Relaxed structures from a DFT study of In on P's site at the P core of the perfect 60° dislocation in InP (F-43m)

They can include metastable forms and reference structures, such as a clean host or a free molecule. Learned potentials proposed many of the starting structures, and made any amorphous part.

The defect in the perfect supercell (In289P287, charge +2), relaxed in r2SCAN:
576
Lattice="21.7031 -20.4618 0 21.7031 20.4618 0 0 0 16.707" pbc="T T T"
P 21.701 -17.902 -0.002
In 24.117 -17.05 -0.001
P 24.113 -14.494 0
In 19.295 -13.635 -0.001
In 26.526 -13.645 0.002
P 26.524 -11.086 0.002
In 21.705 -10.23 -0.001
In 28.934 -10.243 0.006
P 14.47 -7.669 -0.001
P 21.706 -7.673 -0.001
P 28.937 -7.679 0
In 31.355 -6.876 0.011
In 16.881 -6.819 -0.001
In 24.115 -6.821 -0.002
P 9.644 -4.261 -0.001
P 16.88 -4.263 -0.001
In 12.057 -3.412 -0.001
In 19.29 -3.413 -0.001
P 12.055 -0.855 0
P 19.29 -0.856 0
In 7.233 -0.003 -0.001
In 14.467 -0.008 0
In 36.192 0.026 0.029
P 14.467 2.55 0.003
P 7.229 2.554 0
P 21.701 2.556 0
In 9.642 3.396 0.002
In 16.881 3.392 0.002
In 38.586 3.426 0.002
P 9.638 5.955 0.004
P 16.883 5.951 0.009
P 24.113 5.969 0
In 12.051 6.786 0.008
In 19.293 6.805 0.006
P 12.056 9.349 0.013
P 19.298 9.366 0.013
P 26.526 9.382 -0.001
In 21.709 10.222 0.004
P 21.71 12.783 0.007
P 28.937 12.795 -0.001
In 16.921 13.573 0.023
In 24.123 13.639 0.001
P 24.113 16.197 -0.001
In 19.354 17.055 0.021
P 38.61 -4.305 0.055
In 14.5 10.077 0.063
P 14.554 12.623 0.156
In 33.561 -3.275 0.369
In 20.503 -17.042 2.088
P 20.498 -14.489 2.087
P 27.728 -14.497 2.09
In 15.676 -13.631 2.086
In 22.911 -13.639 2.088
P 15.676 -11.078 2.086
P 22.909 -11.083 2.088
P 30.14 -11.092 2.094
In 10.851 -10.222 2.085
In 18.088 -10.227 2.087
In 25.319 -10.234 2.091
P 10.851 -7.668 2.087
P 18.088 -7.672 2.087
P 25.321 -7.675 2.087
P 32.55 -7.696 2.107
In 34.961 -6.891 2.141
In 13.264 -6.818 2.087
In 20.498 -6.821 2.087
In 27.729 -6.833 2.092
P 6.025 -4.259 2.087
P 13.261 -4.262 2.088
P 20.498 -4.265 2.086
P 27.718 -4.272 2.075
P 35.004 -4.307 2.131
In 8.44 -3.409 2.087
In 15.673 -3.413 2.088
In 22.904 -3.409 2.083
In 30.107 -3.403 2.103
In 37.4 -3.377 2.122
P 1.203 -0.851 2.087
P 8.436 -0.853 2.087
P 15.672 -0.857 2.089
P 22.904 -0.853 2.084
P 30.139 -0.851 2.066
P 37.389 -0.837 2.098
In 3.62 0.003 2.087
In 10.849 -0.007 2.089
In 18.083 -0.008 2.088
In 25.309 0.006 2.08
In 32.529 0.039 2.095
In 39.809 0.018 2.094
P 18.085 2.549 2.093
P 3.614 2.558 2.088
P 10.847 2.551 2.091
P 25.315 2.561 2.083
P 32.554 2.582 2.068
P 39.791 2.567 2.086
In 6.028 3.407 2.089
In 13.26 3.392 2.093
In 20.494 3.404 2.089
In 27.72 3.422 2.079
In 34.969 3.428 2.084
P 13.264 5.951 2.098
P 20.498 5.962 2.095
P 27.728 5.976 2.083
P 34.966 5.978 2.082
In 8.437 6.808 2.093
In 15.688 6.757 2.12
In 22.907 6.819 2.088
In 30.136 6.836 2.081
P 22.91 9.377 2.093
P 30.142 9.39 2.084
In 10.85 10.197 2.103
In 18.102 10.203 2.108
In 25.321 10.233 2.087
P 18.111 12.77 2.122
P 25.321 12.79 2.09
In 20.521 13.625 2.104
In 27.733 13.647 2.086
P 20.512 16.187 2.11
In 22.928 17.056 2.092
P 15.707 9.309 2.154
P 33.762 -0.851 4.15
P 21.703 -17.901 4.175
In 24.117 -17.048 4.176
P 16.881 -14.487 4.173
P 24.114 -14.493 4.177
In 19.294 -13.635 4.176
In 26.526 -13.644 4.179
P 12.058 -11.076 4.172
P 19.293 -11.081 4.175
P 26.525 -11.086 4.178
In 14.47 -10.225 4.174
In 21.704 -10.23 4.177
In 28.934 -10.241 4.182
P 14.47 -7.67 4.175
P 21.705 -7.674 4.176
P 28.934 -7.679 4.181
In 9.647 -6.815 4.175
In 16.882 -6.82 4.176
In 24.113 -6.823 4.177
In 31.339 -6.834 4.192
P 9.643 -4.26 4.176
P 16.88 -4.264 4.176
P 24.113 -4.265 4.17
P 31.346 -4.271 4.163
P 38.592 -4.272 4.187
In 4.827 -3.406 4.177
In 12.056 -3.411 4.176
In 19.29 -3.414 4.174
In 26.516 -3.406 4.173
In 33.744 -3.404 4.22
P 4.82 -0.85 4.175
P 12.054 -0.855 4.178
P 19.289 -0.857 4.176
P 26.521 -0.851 4.164
P 40.999 -0.851 4.178
In 0.008 0.007 4.178
In 7.234 0 4.176
In 14.467 -0.009 4.178
In 21.696 -0.002 4.173
In 28.924 0.01 4.164
In 36.17 0.021 4.185
P 14.468 2.549 4.182
P 7.232 2.557 4.177
P 21.7 2.555 4.176
P 28.933 2.564 4.161
P 36.171 2.569 4.171
In 9.645 3.403 4.179
In 16.884 3.383 4.19
In 24.107 3.413 4.171
In 31.337 3.428 4.164
In 38.586 3.423 4.176
P 16.893 5.938 4.207
P 9.645 5.963 4.181
P 24.112 5.97 4.176
P 31.347 5.981 4.164
In 12.058 6.803 4.185
In 19.297 6.807 4.188
In 26.52 6.828 4.17
In 33.758 6.833 4.17
P 12.06 9.365 4.191
P 19.302 9.367 4.197
P 26.525 9.384 4.175
In 14.473 10.203 4.205
In 21.712 10.223 4.186
In 28.934 10.245 4.17
P 14.48 12.769 4.225
P 21.714 12.783 4.193
P 28.936 12.799 4.174
In 16.888 13.627 4.196
In 24.125 13.641 4.182
P 24.117 16.198 4.181
In 19.301 17.057 4.188
P 30.137 -0.847 6.245
In 32.539 0.021 6.234
P 32.55 2.573 6.244
In 27.72 3.421 6.249
In 30.133 6.846 6.245
In 20.502 -17.043 6.263
P 20.498 -14.49 6.263
P 27.731 -14.495 6.266
In 15.676 -13.63 6.261
In 22.911 -13.639 6.265
P 15.676 -11.077 6.262
P 22.91 -11.083 6.265
P 30.142 -11.088 6.27
In 10.852 -10.221 6.26
In 18.088 -10.227 6.264
In 25.32 -10.233 6.267
P 10.852 -7.666 6.262
P 18.089 -7.671 6.264
P 25.319 -7.675 6.265
P 32.554 -7.68 6.275
In 13.265 -6.817 6.263
In 20.5 -6.822 6.265
In 27.725 -6.824 6.268
In 34.962 -6.836 6.301
P 6.027 -4.259 6.266
P 13.262 -4.261 6.264
P 20.497 -4.266 6.262
P 27.726 -4.265 6.255
P 34.979 -4.273 6.266
In 8.441 -3.408 6.265
In 15.674 -3.413 6.265
In 22.904 -3.411 6.259
In 30.126 -3.402 6.252
In 37.385 -3.401 6.269
P 1.207 -0.851 6.264
P 8.437 -0.851 6.265
P 15.673 -0.857 6.266
P 22.904 -0.855 6.259
P 37.38 -0.847 6.26
In 3.621 0.004 6.264
In 10.85 -0.003 6.266
In 18.086 -0.012 6.269
In 25.308 0.005 6.252
In 39.793 0.014 6.261
P 18.091 2.544 6.276
P 3.617 2.559 6.264
P 10.85 2.555 6.267
P 25.315 2.56 6.256
P 39.79 2.565 6.261
In 6.029 3.409 6.265
In 13.263 3.4 6.269
In 20.497 3.403 6.268
In 34.96 3.431 6.256
P 13.264 5.961 6.273
P 20.502 5.962 6.274
P 27.729 5.976 6.255
P 34.966 5.981 6.258
In 8.439 6.814 6.268
In 15.675 6.807 6.281
In 22.911 6.817 6.268
P 15.679 9.37 6.294
P 22.915 9.375 6.273
P 30.141 9.397 6.255
In 10.848 10.219 6.274
In 18.09 10.221 6.279
In 25.324 10.233 6.266
P 18.089 12.784 6.284
P 25.324 12.79 6.27
In 20.503 13.638 6.275
In 27.735 13.646 6.266
P 20.5 16.197 6.271
In 22.914 17.056 6.267
P 16.882 -14.484 8.349
P 12.059 -11.069 8.348
In 14.471 -10.221 8.35
P 24.108 -4.265 8.348
P 31.34 -4.26 8.335
In 26.51 -3.405 8.338
In 33.736 -3.388 8.318
P 26.514 -0.849 8.339
P 33.752 -0.832 8.318
P 40.997 -0.848 8.347
In 0.006 0.008 8.349
In 28.913 0.017 8.325
In 36.162 0.025 8.332
P 28.93 2.571 8.334
P 36.17 2.575 8.342
In 24.112 3.41 8.348
In 38.585 3.425 8.345
In 31.324 3.464 8.309
P 31.341 6.008 8.332
In 26.526 6.826 8.347
In 33.759 6.84 8.344
In 28.938 10.239 8.35
In 19.293 17.061 8.349
P 21.704 -17.9 8.35
In 24.118 -17.047 8.351
P 24.115 -14.492 8.352
In 19.295 -13.633 8.35
In 26.527 -13.642 8.354
P 19.294 -11.079 8.352
P 26.526 -11.084 8.355
In 21.706 -10.229 8.353
In 28.935 -10.235 8.356
P 14.471 -7.667 8.351
P 21.707 -7.673 8.354
P 28.935 -7.675 8.355
In 9.648 -6.816 8.352
In 16.883 -6.819 8.352
In 24.116 -6.822 8.355
In 31.339 -6.821 8.353
P 9.645 -4.26 8.353
P 16.881 -4.263 8.353
P 38.584 -4.264 8.357
In 4.825 -3.407 8.354
In 12.057 -3.41 8.353
In 19.293 -3.415 8.353
P 4.82 -0.851 8.353
P 12.056 -0.853 8.354
P 19.294 -0.859 8.355
In 7.235 0.001 8.354
In 14.468 -0.006 8.354
In 21.701 -0.003 8.35
P 7.232 2.558 8.354
P 14.469 2.553 8.357
P 21.705 2.554 8.354
In 9.645 3.406 8.355
In 16.88 3.399 8.359
P 9.645 5.966 8.357
P 16.884 5.959 8.364
P 24.118 5.967 8.353
In 12.056 6.811 8.359
In 19.294 6.812 8.36
P 12.058 9.373 8.362
P 19.297 9.373 8.364
P 26.529 9.382 8.352
In 14.466 10.224 8.375
In 21.709 10.225 8.359
P 14.466 12.792 8.396
P 21.705 12.785 8.361
P 28.939 12.795 8.352
In 16.879 13.636 8.366
In 24.119 13.641 8.357
P 24.112 16.199 8.354
In 32.492 0.113 10.332
In 20.504 -17.041 10.436
P 20.5 -14.487 10.439
P 27.73 -14.494 10.443
In 15.678 -13.624 10.435
In 22.913 -13.637 10.44
P 15.678 -11.072 10.439
P 22.912 -11.081 10.442
P 30.142 -11.085 10.445
In 10.853 -10.221 10.438
In 18.09 -10.224 10.44
In 25.322 -10.23 10.443
P 10.853 -7.667 10.44
P 18.089 -7.669 10.441
P 25.327 -7.672 10.445
P 32.551 -7.678 10.441
In 13.265 -6.817 10.44
In 20.5 -6.821 10.442
In 27.735 -6.82 10.445
P 6.027 -4.26 10.441
P 13.263 -4.261 10.441
P 20.499 -4.265 10.442
P 27.714 -4.261 10.429
P 34.942 -4.24 10.413
In 8.441 -3.409 10.441
In 15.675 -3.412 10.441
In 22.906 -3.41 10.439
In 30.108 -3.391 10.401
In 37.346 -3.378 10.405
P 1.203 -0.851 10.439
P 8.438 -0.852 10.441
P 15.674 -0.855 10.442
P 22.907 -0.854 10.439
P 30.124 -0.834 10.412
P 37.379 -0.833 10.419
In 3.62 0.003 10.441
In 10.851 -0.003 10.442
In 18.085 -0.008 10.441
In 25.311 0.005 10.432
In 39.797 0.019 10.426
P 18.089 2.55 10.444
P 3.615 2.559 10.441
P 10.85 2.555 10.443
P 25.32 2.56 10.436
P 32.534 2.645 10.396
P 39.791 2.569 10.434
In 6.029 3.41 10.442
In 13.262 3.4 10.444
In 20.498 3.404 10.442
In 27.725 3.422 10.427
In 34.962 3.442 10.422
P 13.263 5.961 10.446
P 20.502 5.962 10.445
P 27.732 5.976 10.435
P 34.968 5.991 10.434
In 8.438 6.815 10.444
In 22.911 6.817 10.441
In 30.139 6.837 10.432
P 22.913 9.376 10.445
P 30.144 9.391 10.438
In 10.848 10.219 10.446
In 25.324 10.231 10.441
P 25.323 12.789 10.442
In 20.503 13.628 10.449
In 27.735 13.645 10.441
P 20.498 16.19 10.431
In 22.918 17.056 10.442
In 34.945 -6.812 10.472
In 15.675 6.802 10.451
P 15.681 9.367 10.453
In 18.092 10.217 10.451
P 18.086 12.782 10.452
In 33.667 -3.154 12.362
P 33.707 -0.657 12.427
P 21.701 -17.901 12.526
In 24.118 -17.047 12.528
P 16.884 -14.475 12.525
P 24.116 -14.491 12.529
In 19.298 -13.63 12.526
In 26.528 -13.639 12.53
P 12.059 -11.072 12.527
P 19.296 -11.076 12.529
P 26.531 -11.079 12.532
In 14.471 -10.222 12.527
In 21.707 -10.228 12.53
In 28.942 -10.229 12.532
P 14.47 -7.668 12.529
P 21.707 -7.672 12.531
P 28.959 -7.663 12.536
In 9.648 -6.816 12.528
In 16.882 -6.819 12.529
In 24.116 -6.82 12.53
In 31.37 -6.809 12.525
P 9.645 -4.26 12.529
P 16.881 -4.263 12.53
P 24.113 -4.263 12.528
P 38.573 -4.293 12.486
P 31.34 -4.238 12.489
In 4.826 -3.408 12.529
In 12.057 -3.411 12.529
In 19.291 -3.413 12.529
In 26.516 -3.404 12.521
P 4.819 -0.852 12.529
P 12.055 -0.854 12.53
P 19.292 -0.856 12.53
P 40.988 -0.851 12.521
P 26.52 -0.849 12.521
In 0.009 0.007 12.526
In 7.234 -0.001 12.53
In 14.468 -0.007 12.53
In 21.699 -0.002 12.527
In 28.918 0.021 12.502
In 36.159 0.05 12.47
P 7.231 2.557 12.53
P 14.468 2.551 12.532
P 21.703 2.555 12.53
P 28.933 2.572 12.518
P 36.176 2.594 12.518
In 9.644 3.402 12.531
In 16.881 3.394 12.532
In 24.111 3.412 12.524
In 31.335 3.44 12.512
In 38.59 3.438 12.514
P 9.643 5.963 12.532
P 16.886 5.954 12.534
P 24.116 5.968 12.53
P 31.346 5.99 12.523
In 12.056 6.8 12.535
In 19.296 6.808 12.533
In 26.524 6.825 12.525
In 33.759 6.837 12.523
P 12.056 9.366 12.535
P 19.297 9.369 12.537
P 26.528 9.382 12.529
In 14.471 10.19 12.542
In 21.709 10.221 12.534
In 28.937 10.239 12.527
P 21.709 12.782 12.534
P 28.938 12.795 12.529
In 24.123 13.639 12.53
P 24.113 16.197 12.529
In 19.331 17.059 12.518
P 14.459 12.773 12.564
In 16.883 13.587 12.551
In 34.903 -4.358 14.485
In 20.509 -17.041 14.616
P 20.498 -14.488 14.616
P 27.727 -14.496 14.619
In 15.676 -13.628 14.614
In 22.913 -13.638 14.618
P 15.676 -11.076 14.616
P 22.912 -11.082 14.618
P 30.136 -11.093 14.623
In 10.852 -10.222 14.615
In 18.089 -10.226 14.617
In 25.322 -10.231 14.619
P 10.852 -7.667 14.617
P 18.088 -7.671 14.618
P 25.326 -7.672 14.618
P 32.572 -7.694 14.626
In 13.264 -6.817 14.617
In 20.499 -6.82 14.618
In 27.733 -6.822 14.616
P 6.027 -4.261 14.617
P 13.262 -4.262 14.618
P 20.497 -4.264 14.618
P 27.731 -4.262 14.61
In 8.441 -3.41 14.617
In 15.674 -3.413 14.618
In 22.904 -3.409 14.615
In 30.122 -3.379 14.564
In 37.802 -3.267 14.636
P 1.201 -0.853 14.616
P 8.437 -0.853 14.618
P 15.673 -0.856 14.619
P 22.906 -0.853 14.616
P 30.124 -0.833 14.6
P 37.354 -0.803 14.599
In 3.62 0.002 14.617
In 10.85 -0.006 14.618
In 18.084 -0.008 14.618
In 25.311 0.006 14.609
In 32.508 0.048 14.569
In 39.826 0.039 14.61
P 18.087 2.549 14.62
P 3.613 2.558 14.617
P 10.848 2.552 14.62
P 25.317 2.561 14.613
P 32.547 2.592 14.609
P 39.785 2.582 14.612
In 6.028 3.407 14.618
In 13.262 3.395 14.621
In 20.496 3.404 14.618
In 27.722 3.422 14.608
In 34.962 3.433 14.607
P 13.263 5.956 14.624
P 20.499 5.963 14.623
P 27.73 5.976 14.614
P 34.966 5.982 14.613
In 8.437 6.805 14.621
In 15.679 6.786 14.623
In 22.909 6.817 14.618
In 30.137 6.838 14.611
P 15.682 9.35 14.631
P 22.912 9.375 14.622
P 30.142 9.39 14.616
In 10.848 10.187 14.627
In 18.095 10.198 14.63
In 25.323 10.231 14.617
P 18.102 12.766 14.629
P 25.322 12.789 14.619
In 20.516 13.627 14.624
In 27.735 13.644 14.617
P 20.495 16.19 14.617
In 22.919 17.053 14.617
In 35.061 -7.095 14.809
P 16.88 -14.485 16.703
P 12.058 -11.075 16.704
P 19.293 -11.08 16.705
In 14.47 -10.224 16.705
In 9.647 -6.817 16.705
P 24.114 -4.263 16.702
P 31.312 -4.294 16.669
In 4.825 -3.408 16.704
In 26.516 -3.403 16.693
P 4.818 -0.852 16.705
P 40.989 -0.854 16.704
P 26.518 -0.848 16.699
P 33.761 -0.81 16.664
In 0.009 0.006 16.705
In 21.698 -0.001 16.704
In 28.916 0.018 16.694
P 28.931 2.569 16.697
P 36.169 2.57 16.696
In 24.108 3.413 16.702
In 31.332 3.439 16.693
P 31.345 5.987 16.7
In 26.522 6.826 16.702
In 33.759 6.835 16.702
In 28.936 10.239 16.704
